Relaxed surfaces of KAsLa4Te4 (R-3m)

Miller indices refer to the conventional cell with roughly a = 4.6 Å, c = 58.1 Å. A slab's termination, or an adsorbate's site, needn't be the most stable one. Unless it was free, the lattice is the bulk crystal's, which may come from another functional.

A (0001) slab (2 As, 2 K, 8 La and 8 Te atoms), relaxed in r2SCAN:
20
Lattice="4.5623 0 0 0 7.9022 0 0 0 35.0672" pbc="T T F"
K 0 0.009 8.196
Te 0 2.671 10.147
Te 2.281 6.544 10.144
La 2.281 1.338 11.965
La 0 5.249 11.997
Te 0 0.001 13.902
Te 2.281 3.949 13.92
La 0 2.633 15.928
La 2.281 6.586 15.931
As 2.281 1.317 17.534
As 0 5.268 17.534
La 0 0.001 19.14
La 2.281 3.951 19.137
Te 2.281 6.587 21.148
Te 0 2.633 21.165
La 2.281 1.296 23.102
La 0 5.287 23.07
Te 2.281 3.993 24.923
Te 0 7.865 24.92
K 0 2.625 26.871

A (0001) slab with K beyond the crystal's formula (1 As, 2 K, 4 La and 4 Te atoms), relaxed in r2SCAN:
11
Lattice="4.5623 0 0 -2.2812 3.9511 0 0 0 35.0672" pbc="T T F"
K 0 0 7.961
Te 0 2.634 10.129
La 2.281 1.317 12.018
Te 0 0 13.924
La 0 2.634 15.914
As 2.281 1.317 17.534
La 0 0 19.153
Te 0 2.634 21.143
La 2.281 1.317 23.049
Te 0 0 24.938
K 0 2.634 27.106

A (0001) slab with AsLa4Te4 beyond the crystal's formula (2 As, 1 K, 8 La and 8 Te atoms), relaxed in r2SCAN:
19
Lattice="4.5623 0 0 -2.2812 3.9511 0 0 0 49.8374" pbc="T T F"
Te 0 0 7.821
La 0 2.634 9.455
Te 2.281 1.317 11.568
La 0 0 13.61
As 0 2.634 15.2
La 2.281 1.317 16.832
Te 0 0 18.834
La 0 2.634 20.749
Te 2.281 1.317 22.588
K 0 0 24.919
Te 0 2.634 27.249
La 2.281 1.317 29.088
Te 0 0 31.003
La 0 2.634 33.006
As 2.281 1.317 34.637
La 0 0 36.227
Te 0 2.634 38.27
La 2.281 1.317 40.382
Te 0 0 42.016
